Relaxed structures: Fm-3m Al(100) on Fm-3m MnO(100)

5 cells of Al(100) on 2 of MnO(100), with [031] along [01-1]; the film is strained by −0.1% and −2.1% in the plane and +1.4% along its normal. The learned potential PET-MAD placed the film on the substrate, for up to three pairs of terminations. DFT then relaxed up to 6 Å on each side of the interface, with the rest of the substrate held and the rest of the film rigid, and the same atoms of each slab alone.

The interface (Al30Mn36O36), relaxed in r2SCAN+rVV10:
102
Lattice="0 6.158 0 -6.2823 0 0 0 0 44.8" pbc="T T F"
O -4.712 1.037 7.076
O -1.571 1.037 7.076
Mn -3.141 2.577 7.076
Mn 0 2.577 7.076
O -4.712 4.116 7.076
O -1.571 4.116 7.076
Mn -3.141 5.656 7.076
Mn 0 5.656 7.076
Mn -4.712 1.1 9.275
Mn -1.571 1.1 9.275
O -3.141 2.639 9.275
O 0 2.639 9.275
Mn -4.712 4.179 9.275
Mn -1.571 4.179 9.275
O -3.141 5.718 9.275
O 0 5.718 9.275
O -4.712 1.163 11.473
O -1.571 1.163 11.473
Mn -3.141 2.702 11.473
Mn 0 2.702 11.473
O -4.712 4.242 11.473
O -1.571 4.242 11.473
Mn -3.141 5.781 11.473
Mn 0 5.781 11.473
Mn -4.712 1.226 13.671
Mn -1.571 1.226 13.671
O -3.141 2.765 13.671
O 0 2.765 13.671
Mn -4.712 4.304 13.671
Mn -1.571 4.304 13.671
O -3.141 5.844 13.671
O 0 5.844 13.671
O -4.712 1.288 15.87
O -1.571 1.288 15.87
Mn -3.141 2.828 15.87
Mn 0 2.828 15.87
O -4.712 4.367 15.87
O -1.571 4.367 15.87
Mn -3.141 5.907 15.87
Mn 0 5.907 15.87
Mn -4.712 1.351 18.068
Mn -1.571 1.351 18.068
O -3.141 2.891 18.068
O 0 2.891 18.068
Mn -4.712 4.43 18.068
Mn -1.571 4.43 18.068
O -3.141 5.97 18.068
O 0 5.97 18.068
O -4.712 1.411 20.274
O -1.571 1.411 20.265
Mn -3.137 2.947 20.284
Mn -0.006 2.947 20.284
O -4.712 4.494 20.287
O -1.571 4.492 20.273
Mn -3.14 6.035 20.282
Mn -0.002 6.035 20.282
Mn -4.714 4.564 22.442
Mn -4.713 1.493 22.492
Mn -1.571 1.479 22.471
O -3.12 2.991 22.489
O -0.025 2.993 22.491
Mn -1.572 4.563 22.486
O -3.115 6.12 22.498
O -0.027 6.121 22.499
O -4.714 4.604 24.53
O -4.712 1.522 24.58
O -1.574 4.605 24.574
Mn -6.242 3.147 24.744
Mn -3.19 3.143 24.742
Mn -6.228 6.115 24.733
Mn -3.195 6.111 24.725
O -1.574 1.536 24.94
Al -1.579 1.533 26.796
Al -4.016 0.301 27.536
Al -5.432 2.76 27.542
Al -2.856 3.916 27.544
Al -0.313 5.302 27.54
Al -5.998 0.931 29.525
Al -3.456 2.127 29.526
Al -0.978 3.361 29.505
Al -4.727 4.609 29.528
Al -2.194 5.855 29.505
Al -4.113 0.296 31.532
Al -1.586 1.528 31.524
Al -5.342 2.762 31.532
Al -2.842 4.007 31.527
Al -0.332 5.208 31.527
Al -5.984 0.913 33.528
Al -3.471 2.144 33.528
Al -0.958 3.376 33.528
Al -4.728 4.608 33.528
Al -2.215 5.839 33.528
Al -4.102 0.297 35.56
Al -1.589 1.528 35.56
Al -5.358 2.76 35.56
Al -2.845 3.991 35.56
Al -0.332 5.223 35.56
Al -5.986 0.912 37.606
Al -3.473 2.143 37.606
Al -0.96 3.375 37.606
Al -4.729 4.606 37.606
Al -2.216 5.838 37.606

The strained slab of Fm-3m Al(100) alone (Al30), relaxed in r2SCAN+rVV10:
30
Lattice="0 6.158 0 -6.2823 0 0 0 0 24" pbc="T T F"
Al -4.101 0.294 7.052
Al -1.588 1.525 7.052
Al -5.357 2.757 7.052
Al -2.844 3.989 7.052
Al -0.332 5.22 7.052
Al -5.985 0.91 9.062
Al -3.473 2.141 9.062
Al -0.96 3.373 9.062
Al -4.729 4.604 9.062
Al -2.216 5.836 9.062
Al -4.101 0.294 11.041
Al -1.588 1.526 11.041
Al -5.357 2.757 11.041
Al -2.844 3.989 11.041
Al -0.331 5.22 11.041
Al -5.985 0.91 13.016
Al -3.472 2.142 13.016
Al -0.959 3.373 13.016
Al -4.729 4.605 13.016
Al -2.216 5.836 13.016
Al -4.103 0.294 15.048
Al -1.59 1.525 15.048
Al -5.359 2.757 15.048
Al -2.846 3.989 15.048
Al -0.334 5.22 15.048
Al -5.987 0.909 17.094
Al -3.474 2.14 17.094
Al -0.961 3.372 17.094
Al -4.73 4.604 17.094
Al -2.217 5.835 17.094
